Relaxed structures from a DFT study of these cases:
- a single Rh adatom on monolayer MoS2
- a 2-atom Rh cluster on monolayer MoS2
- a 3-atom Rh cluster on monolayer MoS2
- a 4-atom Rh cluster on monolayer MoS2
- a 5-atom Rh cluster on monolayer MoS2
- a 6-atom Rh cluster on monolayer MoS2

They can include metastable forms and reference structures, such as a clean host or a free molecule. Learned potentials proposed many of the starting structures, and made any amorphous part.

A slab (Mo16RhS32, net moment 1 μB), relaxed in r2SCAN+rVV10:
49
Lattice="12.6896 0 0 6.3448 10.9895 0 0 0 21.6" pbc="T T F"
S 1.587 0.919 1.977
S 4.776 0.903 2.032
S 7.915 0.904 2.031
S 11.104 0.92 1.977
S 6.344 3.649 2.006
S 3.178 3.661 1.991
S 9.513 3.661 1.989
S 12.691 3.674 1.986
S 4.762 6.402 1.99
S 7.925 6.401 1.989
S 11.104 6.424 1.993
S 14.275 6.425 1.995
S 6.343 9.15 1.981
S 9.514 9.149 1.986
S 12.689 9.192 2.043
S 15.863 9.15 1.988
Mo 0 0 3.53
Mo 14.274 2.75 3.54
Mo 11.107 2.751 3.539
Mo 3.171 5.495 3.545
Mo 9.518 5.495 3.542
Mo 12.69 5.503 3.547
Mo 4.763 8.236 3.545
Mo 7.925 8.236 3.543
Mo 9.494 10.975 3.543
Mo 15.886 10.98 3.544
Mo 6.346 0.015 3.594
Mo 4.75 2.75 3.568
Mo 7.943 2.751 3.567
Mo 6.344 5.487 3.553
Mo 11.08 8.251 3.559
Mo 14.296 8.252 3.562
S 1.567 0.916 5.094
S 11.124 0.918 5.094
S 3.156 3.674 5.106
S 6.346 3.658 5.116
S 9.535 3.675 5.105
S 12.69 3.667 5.096
S 4.759 6.407 5.102
S 7.93 6.407 5.101
S 11.095 6.407 5.102
S 14.283 6.406 5.104
S 6.344 9.159 5.093
S 9.495 9.156 5.109
S 15.882 9.159 5.11
S 4.641 0.946 5.18
S 8.053 0.953 5.179
S 12.686 9.08 5.19
Rh 6.35 0.048 6.324

A slab (Mo16RhS32, net moment 1 μB), relaxed in PBEsol:
49
Lattice="12.5632 0 0 6.2816 10.8801 0 0 0 21.3849" pbc="T T F"
S 1.57 0.911 1.939
S 10.993 0.911 1.939
S 12.563 3.639 1.948
S 6.282 9.059 1.942
S 9.421 9.057 1.947
S 15.705 9.058 1.947
S 4.73 0.895 1.992
S 7.834 0.895 1.992
S 3.145 3.625 1.952
S 6.282 3.61 1.968
S 9.418 3.625 1.952
S 4.715 6.338 1.951
S 7.848 6.338 1.951
S 10.995 6.363 1.956
S 14.131 6.363 1.956
S 12.563 9.106 2.006
Mo 0 0 3.494
Mo 4.7 2.723 3.534
Mo 7.864 2.723 3.534
Mo 10.996 2.724 3.504
Mo 14.131 2.724 3.504
Mo 6.282 5.431 3.516
Mo 9.424 5.441 3.507
Mo 15.703 5.441 3.507
Mo 12.563 5.45 3.513
Mo 4.716 8.154 3.509
Mo 7.848 8.155 3.509
Mo 10.973 8.173 3.526
Mo 14.153 8.173 3.527
Mo 9.4 10.863 3.506
Mo 15.726 10.863 3.506
Mo 6.281 0.017 3.556
S 1.553 0.907 5.06
S 4.589 0.938 5.142
S 7.975 0.939 5.143
S 11.011 0.907 5.06
S 3.121 3.639 5.073
S 6.282 3.622 5.082
S 9.442 3.639 5.073
S 12.563 3.63 5.064
S 4.712 6.343 5.068
S 7.851 6.343 5.068
S 10.985 6.345 5.071
S 14.141 6.344 5.071
S 6.282 9.069 5.06
S 9.402 9.068 5.078
S 15.724 9.068 5.078
S 12.563 8.966 5.182
Rh 6.281 0.03 6.261

A slab (Mo16RhS32, net moment 1 μB), relaxed in rev-vdW-DF2:
49
Lattice="12.6803 0 0 6.3402 10.9815 0 0 0 21.5842" pbc="T T F"
S 1.585 0.92 1.963
S 4.774 0.904 2.018
S 7.907 0.904 2.017
S 11.096 0.921 1.963
S 6.34 3.644 1.992
S 3.175 3.658 1.977
S 9.507 3.659 1.976
S 12.681 3.673 1.975
S 4.758 6.396 1.975
S 7.921 6.396 1.974
S 11.097 6.42 1.979
S 14.264 6.421 1.98
S 6.339 9.143 1.965
S 9.506 9.141 1.967
S 15.853 9.142 1.969
S 12.68 9.187 2.026
Mo 0 -0.001 3.528
Mo 11.099 2.749 3.539
Mo 14.263 2.748 3.54
Mo 6.34 5.482 3.549
Mo 9.512 5.492 3.541
Mo 12.681 5.501 3.547
Mo 15.849 5.492 3.542
Mo 4.76 8.23 3.54
Mo 7.92 8.229 3.54
Mo 9.488 10.964 3.538
Mo 15.873 10.968 3.539
Mo 6.341 0.014 3.592
Mo 4.745 2.748 3.567
Mo 7.937 2.748 3.566
Mo 11.072 8.248 3.555
Mo 14.286 8.248 3.558
S 1.568 0.913 5.102
S 11.114 0.915 5.103
S 3.153 3.673 5.117
S 6.341 3.656 5.125
S 9.528 3.674 5.116
S 12.681 3.665 5.107
S 4.756 6.402 5.111
S 7.923 6.402 5.11
S 11.087 6.406 5.113
S 14.273 6.405 5.114
S 9.487 9.149 5.119
S 6.34 9.151 5.102
S 15.872 9.152 5.119
S 4.633 0.946 5.188
S 8.051 0.95 5.188
S 12.678 9.065 5.206
Rh 6.343 0.042 6.334

A slab (Mo16Rh2S32, net moment 2 μB), relaxed in r2SCAN+rVV10:
50
Lattice="12.6896 0 0 6.3448 10.9895 0 0 0 21.6" pbc="T T F"
S 1.586 0.91 1.994
S 4.759 0.909 2.018
S 7.931 0.914 2.03
S 11.103 0.909 2.018
S 3.17 3.657 1.989
S 6.325 3.672 1.974
S 9.538 3.672 1.974
S 12.692 3.657 1.989
S 4.753 6.417 1.981
S 7.931 6.418 1.98
S 11.11 6.416 1.981
S 14.276 6.408 1.983
S 6.345 9.161 1.994
S 9.517 9.161 1.994
S 12.696 9.165 2.029
S 15.855 9.165 2.028
Mo 1.587 2.744 3.549
Mo 7.931 2.799 3.533
Mo 3.171 5.491 3.541
Mo 6.34 5.501 3.534
Mo 9.523 5.501 3.534
Mo 12.691 5.49 3.541
Mo 7.931 8.241 3.548
Mo 6.33 0.005 3.571
Mo 9.532 0.005 3.571
Mo 4.752 2.755 3.556
Mo 11.111 2.755 3.556
Mo 4.764 8.234 3.551
Mo 11.098 8.234 3.551
Mo 14.276 8.212 3.571
Mo 6.357 10.984 3.556
Mo 9.505 10.983 3.556
S 1.586 0.918 5.112
S 7.931 1.046 5.101
S 3.165 3.67 5.104
S 6.338 3.686 5.095
S 9.524 3.686 5.095
S 12.697 3.67 5.104
S 4.76 6.4 5.099
S 7.931 6.408 5.091
S 11.101 6.4 5.099
S 14.276 6.375 5.108
S 6.348 9.15 5.108
S 9.514 9.15 5.108
S 4.709 0.937 5.154
S 11.152 0.936 5.154
S 12.687 9.061 5.176
S 15.864 9.061 5.177
Rh 12.831 10.985 6.348
Rh 15.721 10.985 6.348

A slab (Mo16Rh2S32, net moment 2 μB), relaxed in r2SCAN+rVV10:
50
Lattice="12.6896 0 0 6.3448 10.9895 0 0 0 21.6" pbc="T T F"
S 1.604 0.929 1.974
S 4.767 0.918 1.982
S 7.94 0.918 2.029
S 11.102 0.917 2.029
S 3.168 3.669 1.989
S 6.343 3.664 1.984
S 9.52 3.654 2.028
S 12.683 3.667 2.018
S 4.752 6.411 1.989
S 7.933 6.402 1.981
S 11.106 6.409 1.993
S 14.271 6.413 1.994
S 6.342 9.136 1.974
S 9.524 9.154 1.981
S 12.692 9.156 1.994
S 15.856 9.162 2.018
Mo 3.18 0.002 3.534
Mo 4.755 2.751 3.541
Mo 6.34 5.496 3.541
Mo 15.859 5.497 3.549
Mo 7.934 8.235 3.534
Mo 11.102 8.243 3.547
Mo 6.389 10.964 3.532
Mo 6.335 -0.001 3.552
Mo 1.597 2.749 3.556
Mo 7.905 2.763 3.571
Mo 11.114 2.757 3.57
Mo 9.513 5.503 3.551
Mo 12.69 5.508 3.556
Mo 4.762 8.232 3.556
Mo 14.265 8.235 3.556
Mo 15.859 10.975 3.57
S 1.609 0.911 5.095
S 4.749 0.919 5.1
S 11.217 0.85 5.103
S 3.182 3.666 5.104
S 6.314 3.681 5.108
S 4.761 6.402 5.104
S 7.923 6.417 5.099
S 11.098 6.417 5.108
S 14.278 6.409 5.113
S 6.361 9.14 5.095
S 9.515 9.159 5.091
S 12.681 9.159 5.108
S 7.846 0.962 5.177
S 9.435 3.714 5.177
S 12.732 3.695 5.153
S 15.856 9.105 5.153
Rh 11.032 2.626 6.349
Rh 9.588 0.124 6.35

A slab (Mo16Rh2S32), relaxed in r2SCAN+rVV10:
50
Lattice="12.6896 0 0 6.3448 10.9895 0 0 0 21.6" pbc="T T F"
S 4.758 0.914 1.95
S 7.95 0.922 1.941
S 3.171 3.664 1.95
S 6.348 3.665 1.945
S 4.773 6.424 1.941
S 15.892 9.175 1.942
S 1.605 0.927 1.971
S 11.132 0.951 1.974
S 9.533 3.71 2.023
S 12.685 3.7 2.005
S 7.98 6.401 2.023
S 14.267 6.42 1.976
S 9.547 9.136 2.005
S 12.694 9.145 1.976
S 6.39 9.165 1.974
S 11.091 6.403 2.148
Mo 0.022 0.013 3.526
Mo 3.194 0.015 3.529
Mo 6.358 0.019 3.5
Mo 9.541 0.012 3.504
Mo 4.763 2.75 3.507
Mo 7.922 2.735 3.511
Mo 1.61 2.759 3.529
Mo 3.196 5.497 3.5
Mo 6.33 5.493 3.511
Mo 4.781 8.257 3.504
Mo 14.325 8.271 3.525
Mo 11.102 2.76 3.563
Mo 12.737 5.517 3.569
Mo 7.941 8.234 3.563
Mo 11.147 8.272 3.569
Mo 9.478 5.472 3.682
S 1.605 0.926 5.082
S 4.782 0.929 5.071
S 7.94 0.91 5.058
S 11.118 0.906 5.083
S 9.47 3.558 5.113
S 3.195 3.677 5.071
S 6.334 3.657 5.062
S 12.712 3.672 5.113
S 4.758 6.421 5.059
S 7.816 6.423 5.113
S 14.37 6.473 5.097
S 6.344 9.175 5.084
S 9.536 9.173 5.113
S 12.791 9.208 5.097
S 15.912 9.187 5.068
S 10.435 6.025 6.042
Rh 12.542 5.713 6.228
Rh 11.219 8.005 6.228

A slab (Mo16Rh2S32, net moment 2 μB), relaxed in PBEsol:
50
Lattice="12.5632 0 0 6.2816 10.8801 0 0 0 21.3849" pbc="T T F"
S 6.26 3.636 1.932
S 9.444 3.636 1.932
S 14.134 6.343 1.943
S 4.704 6.353 1.94
S 7.852 6.357 1.939
S 11 6.353 1.94
S 1.57 0.899 1.958
S 4.715 0.897 1.984
S 7.852 0.904 1.998
S 10.989 0.898 1.984
S 3.139 3.617 1.95
S 12.565 3.617 1.95
S 6.282 9.072 1.954
S 9.423 9.072 1.954
S 12.571 9.075 1.992
S 15.696 9.075 1.992
Mo 6.269 0.004 3.542
Mo 9.435 0.004 3.542
Mo 1.57 2.715 3.514
Mo 4.707 2.728 3.521
Mo 10.997 2.728 3.521
Mo 7.852 2.777 3.495
Mo 3.14 5.434 3.503
Mo 6.276 5.447 3.494
Mo 9.428 5.447 3.494
Mo 12.564 5.434 3.503
Mo 14.134 8.126 3.537
Mo 4.718 8.152 3.514
Mo 7.852 8.16 3.51
Mo 10.986 8.152 3.514
Mo 6.291 10.873 3.523
Mo 9.413 10.873 3.523
S 1.57 0.909 5.082
S 4.657 0.931 5.129
S 11.047 0.931 5.129
S 7.852 1.054 5.07
S 3.134 3.634 5.071
S 12.57 3.634 5.071
S 6.275 3.654 5.062
S 9.429 3.654 5.062
S 4.713 6.335 5.064
S 7.852 6.345 5.055
S 10.991 6.335 5.064
S 14.134 6.306 5.075
S 12.559 8.959 5.141
S 15.708 8.959 5.141
S 6.284 9.057 5.076
S 9.42 9.057 5.076
Rh 12.692 10.871 6.296
Rh 15.576 10.871 6.296

A slab (Mo16Rh2S32, net moment 2 μB), relaxed in rev-vdW-DF2:
50
Lattice="12.6803 0 0 6.3402 10.9815 0 0 0 21.5842" pbc="T T F"
S 1.585 0.908 1.979
S 4.76 0.907 2.008
S 7.925 0.913 2.026
S 11.091 0.907 2.008
S 3.17 3.652 1.972
S 6.32 3.668 1.957
S 9.53 3.668 1.956
S 12.681 3.652 1.972
S 4.748 6.414 1.964
S 7.925 6.415 1.962
S 11.103 6.414 1.964
S 14.265 6.403 1.966
S 6.339 9.155 1.976
S 9.511 9.155 1.976
S 12.687 9.159 2.017
S 15.844 9.159 2.017
Mo 1.585 2.741 3.543
Mo 7.925 2.803 3.531
Mo 3.169 5.485 3.535
Mo 6.335 5.498 3.527
Mo 9.515 5.498 3.527
Mo 12.682 5.485 3.535
Mo 4.763 8.227 3.548
Mo 7.925 8.236 3.541
Mo 11.088 8.227 3.548
Mo 6.326 0.004 3.578
Mo 9.524 0.004 3.578
Mo 4.751 2.755 3.554
Mo 11.1 2.755 3.554
Mo 14.265 8.203 3.569
Mo 6.352 10.974 3.553
Mo 9.499 10.974 3.553
S 1.585 0.919 5.122
S 7.925 1.057 5.114
S 3.161 3.668 5.112
S 6.332 3.689 5.105
S 9.518 3.689 5.105
S 12.689 3.668 5.112
S 4.758 6.392 5.106
S 7.925 6.404 5.096
S 11.093 6.393 5.106
S 14.266 6.365 5.117
S 6.345 9.143 5.117
S 9.505 9.143 5.117
S 4.698 0.94 5.168
S 11.153 0.941 5.168
S 12.676 9.043 5.185
S 15.854 9.043 5.185
Rh 12.811 10.973 6.365
Rh 15.721 10.973 6.365

A slab (Mo16Rh3S32, net moment 3 μB), relaxed in r2SCAN+rVV10:
51
Lattice="12.6896 0 0 6.3448 10.9895 0 0 0 21.6" pbc="T T F"
S 1.585 0.907 2.01
S 4.761 0.913 1.99
S 7.926 0.913 1.989
S 11.102 0.905 2.007
S 3.186 3.671 2
S 6.345 3.664 1.983
S 9.507 3.668 2.007
S 12.691 3.664 2.027
S 4.767 6.415 1.983
S 7.933 6.411 1.991
S 11.095 6.414 2.01
S 14.29 6.417 2
S 6.347 9.16 1.991
S 9.518 9.158 1.99
S 12.689 9.161 1.99
S 15.863 9.158 1.983
Mo 1.629 2.735 3.55
Mo 4.771 2.746 3.545
Mo 7.914 2.742 3.546
Mo 11.062 2.724 3.541
Mo 6.345 5.496 3.544
Mo 12.7 5.538 3.55
Mo 4.76 8.241 3.544
Mo 7.931 8.242 3.548
Mo 14.281 8.254 3.544
Mo 15.849 10.978 3.546
Mo 6.344 -0.001 3.55
Mo 3.197 5.509 3.557
Mo 9.498 5.502 3.57
Mo 11.101 8.255 3.55
Mo 6.342 10.97 3.57
Mo 9.527 10.981 3.55
S 12.661 3.646 5.015
S 1.595 0.868 5.142
S 4.762 0.916 5.105
S 7.926 0.913 5.103
S 6.343 3.666 5.104
S 4.78 6.423 5.107
S 7.911 6.423 5.109
S 11.066 6.442 5.142
S 14.337 6.451 5.149
S 6.346 9.134 5.109
S 9.517 9.158 5.11
S 12.692 9.161 5.105
S 15.863 9.154 5.103
S 11.087 0.826 5.175
S 3.239 3.696 5.15
S 9.43 3.695 5.176
Rh 11.193 2.8 6.326
Rh 14.148 2.856 6.385
Rh 12.719 5.329 6.386

A slab (Mo16Rh3S32, net moment 3 μB), relaxed in r2SCAN+rVV10:
51
Lattice="12.6896 0 0 6.3448 10.9895 0 0 0 21.6" pbc="T T F"
S 1.591 0.931 1.968
S 4.754 0.931 1.968
S 7.942 0.922 2.049
S 11.092 0.923 2.05
S 9.518 3.65 2.05
S 3.173 3.667 1.99
S 6.349 3.661 2.016
S 12.685 3.661 2.016
S 4.755 6.409 1.99
S 7.916 6.407 1.968
S 11.119 6.407 1.968
S 14.279 6.409 1.991
S 6.335 9.146 1.968
S 12.701 9.146 1.968
S 9.517 9.158 1.959
S 15.862 9.163 2.016
Mo 3.172 0.001 3.52
Mo 9.517 5.534 3.534
Mo 7.93 8.242 3.52
Mo 11.104 8.242 3.52
Mo 6.378 10.97 3.534
Mo 12.656 10.97 3.534
Mo 1.598 2.745 3.552
Mo 4.747 2.745 3.552
Mo 7.905 2.762 3.585
Mo 11.129 2.762 3.586
Mo 3.172 5.495 3.55
Mo 6.341 5.506 3.552
Mo 12.693 5.506 3.552
Mo 4.767 8.233 3.551
Mo 14.268 8.233 3.552
Mo 15.862 10.96 3.585
S 1.61 0.906 5.091
S 4.735 0.906 5.091
S 3.172 3.665 5.107
S 4.757 6.41 5.107
S 7.928 6.436 5.091
S 11.107 6.436 5.091
S 14.278 6.409 5.107
S 6.365 9.143 5.091
S 12.669 9.143 5.091
S 9.518 9.158 5.07
S 7.793 0.836 5.181
S 11.243 0.835 5.183
S 6.294 3.693 5.154
S 12.741 3.693 5.155
S 9.517 3.824 5.183
S 15.862 9.099 5.154
Rh 9.517 0.131 6.352
Rh 8.044 2.682 6.352
Rh 10.991 2.682 6.351

A slab (Mo16Rh3S32, net moment 3 μB), relaxed in r2SCAN+rVV10:
51
Lattice="12.6896 0 0 6.3448 10.9895 0 0 0 21.6" pbc="T T F"
S 1.589 0.923 1.999
S 4.757 0.926 2.013
S 7.934 0.918 2.012
S 11.103 0.916 1.993
S 3.174 3.664 2.002
S 6.341 3.665 1.997
S 9.519 3.659 1.987
S 12.697 3.662 1.999
S 4.758 6.406 1.997
S 7.929 6.409 1.987
S 11.107 6.385 1.974
S 14.284 6.405 2.013
S 6.342 9.162 1.987
S 9.497 9.174 1.974
S 12.694 9.16 2.008
S 15.866 9.159 2.012
Mo 0.001 0.002 3.549
Mo 6.338 0.023 3.547
Mo 11.105 2.748 3.549
Mo 9.518 5.49 3.54
Mo 7.927 8.245 3.54
Mo 11.06 8.217 3.526
Mo 14.292 8.225 3.547
Mo 3.166 0.004 3.561
Mo 9.528 0.006 3.565
Mo 1.589 2.749 3.56
Mo 4.756 2.759 3.563
Mo 7.934 2.762 3.552
Mo 3.181 5.487 3.563
Mo 6.347 5.496 3.551
Mo 12.69 5.488 3.561
Mo 4.773 8.237 3.551
S 12.603 9.108 5.044
S 1.577 0.915 5.113
S 11.119 0.925 5.11
S 3.172 3.663 5.123
S 6.35 3.671 5.112
S 9.523 3.67 5.105
S 12.685 3.656 5.113
S 4.768 6.411 5.112
S 7.934 6.412 5.097
S 11.091 6.405 5.097
S 9.506 9.15 5.097
S 6.354 9.159 5.105
S 4.718 0.943 5.169
S 7.977 0.958 5.154
S 14.279 6.362 5.17
S 15.922 9.177 5.155
Rh 14.104 8.355 6.387
Rh 12.701 10.784 6.388
Rh 12.389 8.986 8.098

A slab (Mo16Rh3S32, net moment 1 μB), relaxed in r2SCAN+rVV10:
51
Lattice="12.6896 0 0 6.3448 10.9895 0 0 0 21.6" pbc="T T F"
S 4.785 0.921 1.9
S 7.948 0.923 1.931
S 3.172 3.669 1.882
S 6.347 3.681 1.922
S 7.924 6.437 1.932
S 11.089 6.405 1.894
S 14.291 6.43 1.883
S 4.772 6.454 1.936
S 9.52 9.136 1.91
S 12.704 9.151 1.922
S 1.577 0.903 1.961
S 9.566 3.639 2.021
S 12.647 3.624 1.983
S 6.338 9.238 2.005
S 15.876 9.173 1.955
S 11.122 0.983 2.094
Mo 12.716 5.502 3.409
Mo 6.356 0.001 3.474
Mo 9.479 0.003 3.523
Mo 7.896 2.739 3.498
Mo 1.623 2.784 3.454
Mo 4.748 2.76 3.463
Mo 6.342 5.511 3.485
Mo 9.512 5.525 3.49
Mo 15.859 5.502 3.454
Mo 11.111 8.229 3.469
Mo 14.281 8.229 3.485
Mo 7.936 8.262 3.501
Mo 17.448 8.263 3.523
Mo 9.575 10.962 3.454
Mo 12.713 0.045 3.618
Mo 11.131 2.801 3.655
S 4.785 0.921 5.017
S 1.766 0.975 5.011
S 3.136 3.698 5.035
S 6.302 3.675 5.036
S 14.256 6.33 5.031
S 4.747 6.407 5.038
S 7.92 6.437 5.047
S 11.146 6.365 5.012
S 9.552 9.149 5.038
S 12.69 9.149 5.025
S 7.895 0.921 5.065
S 9.373 3.763 5.097
S 6.363 9.146 5.096
S 15.835 9.138 5.071
S 10.97 0.901 5.236
Rh 12.962 3.9 5.521
Rh 12.912 1.379 6.483
Rh 10.821 2.812 6.476
S 12.652 3.246 7.715

A slab (Mo16Rh3S32, net moment 3 μB), relaxed in PBEsol:
51
Lattice="12.5632 0 0 6.2816 10.8801 0 0 0 21.3849" pbc="T T F"
S 1.574 0.924 1.926
S 4.707 0.925 1.926
S 7.835 6.342 1.926
S 11.01 6.341 1.926
S 6.269 9.054 1.926
S 9.422 9.066 1.915
S 12.577 9.054 1.926
S 7.866 0.915 2.016
S 10.979 0.915 2.016
S 3.141 3.63 1.954
S 6.289 3.622 1.979
S 9.422 3.611 2.016
S 12.555 3.622 1.979
S 4.708 6.345 1.953
S 14.136 6.345 1.954
S 15.704 9.076 1.979
Mo 3.141 0 3.479
Mo 1.581 2.717 3.517
Mo 4.701 2.717 3.517
Mo 3.141 5.44 3.517
Mo 6.279 5.45 3.517
Mo 9.422 5.482 3.497
Mo 12.566 5.45 3.517
Mo 4.719 8.153 3.517
Mo 7.852 8.16 3.479
Mo 10.993 8.16 3.478
Mo 14.126 8.153 3.518
Mo 6.318 10.859 3.497
Mo 12.527 10.859 3.497
Mo 7.824 2.736 3.556
Mo 11.021 2.736 3.557
Mo 15.704 10.848 3.556
S 9.423 9.067 5.033
S 7.702 0.821 5.144
S 11.143 0.82 5.145
S 1.597 0.895 5.057
S 4.685 0.895 5.057
S 3.141 3.628 5.075
S 6.223 3.661 5.132
S 12.622 3.661 5.132
S 9.422 3.8 5.145
S 4.71 6.346 5.075
S 14.135 6.346 5.076
S 7.849 6.375 5.057
S 10.996 6.375 5.057
S 6.304 9.05 5.057
S 12.54 9.05 5.057
S 15.704 8.999 5.132
Rh 9.422 0.122 6.305
Rh 7.958 2.659 6.305
Rh 10.887 2.659 6.305

A slab (Mo16Rh3S32, net moment 3 μB), relaxed in rev-vdW-DF2:
51
Lattice="12.6803 0 0 6.3402 10.9815 0 0 0 21.5842" pbc="T T F"
S 1.588 0.931 1.95
S 11.11 6.4 1.95
S 12.693 9.141 1.95
S 9.509 9.151 1.94
S 4.752 0.931 1.95
S 7.938 0.923 2.043
S 11.082 0.923 2.043
S 9.51 3.645 2.043
S 3.171 3.662 1.973
S 6.348 3.655 2.003
S 12.672 3.656 2.003
S 4.754 6.405 1.973
S 7.911 6.402 1.95
S 14.267 6.406 1.973
S 6.329 9.141 1.95
S 15.85 9.161 2.003
Mo 3.17 0 3.512
Mo 1.597 2.742 3.548
Mo 4.743 2.742 3.549
Mo 3.17 5.491 3.543
Mo 6.337 5.503 3.547
Mo 9.51 5.533 3.532
Mo 12.683 5.503 3.548
Mo 4.764 8.228 3.547
Mo 7.925 8.236 3.514
Mo 11.096 8.236 3.512
Mo 14.257 8.228 3.549
Mo 6.377 10.96 3.532
Mo 12.644 10.96 3.532
Mo 7.897 2.762 3.593
Mo 11.124 2.762 3.593
Mo 15.85 10.948 3.592
S 1.612 0.904 5.099
S 4.728 0.904 5.099
S 3.17 3.664 5.115
S 4.752 6.405 5.115
S 7.921 6.434 5.099
S 11.1 6.435 5.099
S 14.268 6.404 5.115
S 6.362 9.133 5.099
S 12.657 9.133 5.099
S 9.511 9.152 5.076
S 7.781 0.832 5.188
S 11.241 0.831 5.189
S 6.278 3.697 5.17
S 12.743 3.697 5.17
S 9.51 3.828 5.19
S 15.851 9.079 5.17
Rh 9.51 0.12 6.373
Rh 8.029 2.685 6.374
Rh 10.992 2.686 6.374

A slab (Mo16Rh3S32, net moment 3 μB), relaxed in PBEsol:
51
Lattice="12.5632 0 0 6.2816 10.8801 0 0 0 21.3849" pbc="T T F"
S 9.424 3.622 1.945
S 7.849 6.345 1.943
S 11 6.321 1.933
S 6.279 9.07 1.945
S 9.403 9.086 1.933
S 1.577 0.914 1.96
S 4.713 0.916 1.98
S 7.855 0.907 1.974
S 10.992 0.906 1.953
S 3.143 3.628 1.966
S 6.276 3.627 1.957
S 12.573 3.628 1.961
S 4.709 6.342 1.956
S 14.142 6.345 1.98
S 12.57 9.071 1.98
S 15.706 9.069 1.974
Mo 0.002 0.001 3.51
Mo 3.137 0.003 3.528
Mo 6.279 0.024 3.521
Mo 9.432 0.006 3.529
Mo 1.573 2.722 3.526
Mo 4.71 2.731 3.53
Mo 7.853 2.737 3.514
Mo 10.995 2.721 3.51
Mo 3.149 5.434 3.53
Mo 6.284 5.441 3.512
Mo 9.423 5.435 3.5
Mo 12.564 5.435 3.528
Mo 10.945 8.132 3.49
Mo 14.153 8.146 3.521
Mo 4.726 8.153 3.514
Mo 7.848 8.163 3.5
S 12.463 9.009 5.012
S 1.559 0.905 5.08
S 4.664 0.939 5.148
S 11.012 0.918 5.075
S 7.901 0.954 5.119
S 3.14 3.626 5.093
S 6.288 3.637 5.078
S 9.428 3.636 5.068
S 12.556 3.618 5.08
S 4.723 6.347 5.078
S 7.856 6.349 5.06
S 10.977 6.34 5.065
S 14.138 6.29 5.149
S 6.293 9.067 5.068
S 9.409 9.056 5.065
S 15.77 9.085 5.12
Rh 13.981 8.268 6.345
Rh 12.581 10.694 6.345
Rh 12.315 8.924 8.052

A slab (Mo16Rh3S32, net moment 3 μB), relaxed in rev-vdW-DF2:
51
Lattice="12.6803 0 0 6.3402 10.9815 0 0 0 21.5842" pbc="T T F"
S 1.589 0.923 1.986
S 4.756 0.925 2.002
S 7.929 0.919 1.995
S 11.096 0.915 1.977
S 3.173 3.662 1.991
S 6.334 3.662 1.981
S 9.513 3.655 1.97
S 12.689 3.66 1.986
S 4.753 6.4 1.981
S 7.921 6.404 1.969
S 11.1 6.381 1.956
S 14.275 6.402 2.002
S 6.337 9.156 1.97
S 9.491 9.168 1.956
S 12.687 9.155 1.997
S 15.856 9.152 1.995
Mo 0.002 0.001 3.546
Mo 6.337 0.025 3.549
Mo 11.097 2.746 3.546
Mo 7.927 2.763 3.547
Mo 6.342 5.492 3.548
Mo 9.511 5.486 3.534
Mo 4.771 8.229 3.547
Mo 7.921 8.239 3.534
Mo 11.047 8.209 3.521
Mo 14.286 8.221 3.549
Mo 3.166 0.002 3.559
Mo 9.52 0.006 3.559
Mo 1.588 2.747 3.56
Mo 4.753 2.756 3.564
Mo 3.178 5.484 3.564
Mo 12.68 5.486 3.559
S 12.592 9.1 5.042
S 1.576 0.913 5.124
S 11.11 0.924 5.118
S 3.169 3.66 5.137
S 6.346 3.67 5.122
S 9.515 3.67 5.112
S 12.674 3.654 5.124
S 4.766 6.407 5.122
S 7.93 6.408 5.104
S 11.08 6.399 5.106
S 9.496 9.141 5.107
S 6.351 9.151 5.112
S 4.708 0.943 5.191
S 7.974 0.96 5.16
S 14.266 6.351 5.191
S 15.914 9.171 5.16
Rh 14.104 8.355 6.418
Rh 12.703 10.782 6.418
Rh 12.606 9.109 8.265

A slab (Mo16Rh4S32, net moment 4 μB), relaxed in r2SCAN+rVV10:
52
Lattice="12.6896 0 0 6.3448 10.9895 0 0 0 21.6" pbc="T T F"
S 1.574 0.918 1.969
S 4.778 0.925 1.976
S 7.923 0.906 1.997
S 11.094 0.91 1.989
S 9.514 3.636 1.994
S 3.176 3.665 1.977
S 6.348 3.659 2.001
S 12.686 3.651 1.969
S 4.757 6.416 2.001
S 7.938 6.415 2.024
S 11.121 6.425 2.016
S 14.293 6.423 1.976
S 6.32 9.169 1.994
S 9.539 9.166 2.016
S 12.681 9.153 2.026
S 15.85 9.156 1.997
Mo 3.182 0.039 3.529
Mo 12.679 0.011 3.549
Mo 1.585 2.747 3.527
Mo 4.752 2.744 3.543
Mo 11.108 2.733 3.549
Mo 9.56 5.446 3.547
Mo 6.318 5.479 3.534
Mo 12.728 5.483 3.529
Mo 15.856 5.491 3.543
Mo 7.91 8.304 3.547
Mo 6.338 0.009 3.564
Mo 7.928 2.728 3.562
Mo 11.116 8.249 3.576
Mo 14.28 8.232 3.564
Mo 17.43 8.249 3.563
Mo 15.856 10.986 3.554
S 7.938 6.415 5.011
S 1.583 0.936 5.089
S 4.753 0.93 5.108
S 7.932 0.903 5.117
S 11.101 0.914 5.108
S 9.521 3.605 5.142
S 3.166 3.66 5.092
S 12.705 3.65 5.089
S 14.285 6.399 5.108
S 6.296 9.191 5.142
S 15.851 9.166 5.117
S 6.335 3.595 5.167
S 11.2 6.316 5.156
S 4.695 6.436 5.167
S 12.726 9.179 5.182
S 9.484 9.289 5.156
Rh 6.494 5.58 6.33
Rh 10.953 8.155 6.334
Rh 9.421 5.619 6.432
Rh 7.992 8.097 6.433
